Relaxed surfaces of Zr3N4 (C2/m)

Miller indices refer to the conventional cell with roughly a = 10.6 Å, b = 3.2 Å, c = 5.5 Å, beta = 100.0°. A slab's termination, or an adsorbate's site, needn't be the most stable one. Unless it was free, the lattice is the bulk crystal's, which may come from another functional.

A (001) slab (12 N and 9 Zr atoms), relaxed in r2SCAN:
21
Lattice="3.2431 0 0 -1.6216 5.3495 0 0 0 29.6867" pbc="T T F"
N 0 4.956 7.544
Zr 1.622 3.806 7.987
N 0 2.243 8.762
Zr 1.622 0.859 9.27
N 1.622 4.656 9.923
Zr 0 3.291 10.877
N 1.622 1.93 11.218
N 0 3.424 12.985
Zr 1.622 2.066 13.336
N 0 0.667 14.247
Zr 0 4.569 14.843
N 1.622 3.121 15.44
Zr 0 1.722 16.351
N 1.622 0.365 16.702
N 0 1.858 18.469
Zr 1.622 0.498 18.81
N 1.622 4.482 19.764
Zr 0 2.929 20.416
N 1.622 1.545 20.925
Zr 1.622 5.332 21.7
N 0 4.182 22.142
